Relaxed crystal structures

AgNi2TeO6 (P1), relaxed in r2SCAN+U:
{"group": "P1", "cell": {"a": 5.133, "b": 5.263, "c": 5.537, "alpha": 63.52, "beta": 89.52, "gamma": 61.17}, "sites": [["Ag", "1a", 0, 0, 0], ["Ni", "1a", 0.2056, 0.5874, 0.6055], ["Ni", "1a", 0.7228, 0.5579, 0.1406], ["Te", "1a", 0.5159, 0.9694, 0.5422], ["O", "1a", 0.1336, 0.0868, 0.3385], ["O", "1a", 0.3249, 0.1036, 0.8081], ["O", "1a", 0.46, 0.4032, 0.359], ["O", "1a", 0.5602, 0.5457, 0.7997], ["O", "1a", 0.7863, 0.7805, 0.3402], ["O", "1a", 0.9066, 0.7612, 0.8135]]}

AgNi2SeO6 (P1), relaxed in r2SCAN+U:
{"group": "P1", "cell": {"a": 5.028, "b": 5.14, "c": 5.441, "alpha": 63.43, "beta": 89.53, "gamma": 60.94}, "sites": [["Ag", "1a", 0, 0, 0], ["Ni", "1a", 0.2066, 0.5863, 0.6039], ["Ni", "1a", 0.7242, 0.5547, 0.147], ["Se", "1a", 0.5197, 0.96, 0.5521], ["O", "1a", 0.1555, 0.077, 0.3542], ["O", "1a", 0.3378, 0.0894, 0.8081], ["O", "1a", 0.4623, 0.3758, 0.3665], ["O", "1a", 0.5652, 0.5494, 0.7953], ["O", "1a", 0.7725, 0.7863, 0.3533], ["O", "1a", 0.9005, 0.7605, 0.8111]]}

Ni2AuTeO6 (P1), relaxed in r2SCAN+U:
{"group": "P1", "cell": {"a": 5.086, "b": 5.389, "c": 5.417, "alpha": 66.06, "beta": 88.57, "gamma": 61.62}, "sites": [["Au", "1a", 0, 0, 0], ["Ni", "1a", 0.1899, 0.6025, 0.5854], ["Ni", "1a", 0.7263, 0.5476, 0.1296], ["Te", "1a", 0.4991, 0.9905, 0.5292], ["O", "1a", 0.1222, 0.1119, 0.3104], ["O", "1a", 0.2737, 0.1626, 0.7704], ["O", "1a", 0.4746, 0.3881, 0.3551], ["O", "1a", 0.5225, 0.5991, 0.769], ["O", "1a", 0.7761, 0.7926, 0.3183], ["O", "1a", 0.8838, 0.7871, 0.8004]]}

CuNi2SeO6 (P1), relaxed in r2SCAN+U:
{"group": "P1", "cell": {"a": 4.912, "b": 5.053, "c": 5.254, "alpha": 62.96, "beta": 89.41, "gamma": 61.41}, "sites": [["Cu", "1a", 0, 0, 0], ["Ni", "1a", 0.2128, 0.5763, 0.6126], ["Ni", "1a", 0.7286, 0.5528, 0.1459], ["Se", "1a", 0.5211, 0.9625, 0.5432], ["O", "1a", 0.1603, 0.0667, 0.3333], ["O", "1a", 0.3164, 0.0736, 0.8126], ["O", "1a", 0.4454, 0.3899, 0.3515], ["O", "1a", 0.6023, 0.5216, 0.7928], ["O", "1a", 0.7827, 0.8066, 0.33], ["O", "1a", 0.902, 0.7884, 0.8139]]}

CuNi2TeO6 (P1), relaxed in r2SCAN+U:
{"group": "P1", "cell": {"a": 5.018, "b": 5.157, "c": 5.375, "alpha": 63.19, "beta": 89.52, "gamma": 61.65}, "sites": [["Cu", "1a", 0, 0, 0], ["Ni", "1a", 0.2069, 0.5831, 0.6081], ["Ni", "1a", 0.7247, 0.5606, 0.1343], ["Te", "1a", 0.5149, 0.9732, 0.5324], ["O", "1a", 0.1353, 0.0799, 0.3154], ["O", "1a", 0.3012, 0.0914, 0.8075], ["O", "1a", 0.4401, 0.4217, 0.3403], ["O", "1a", 0.5932, 0.5196, 0.794], ["O", "1a", 0.7918, 0.8029, 0.316], ["O", "1a", 0.904, 0.7928, 0.811]]}
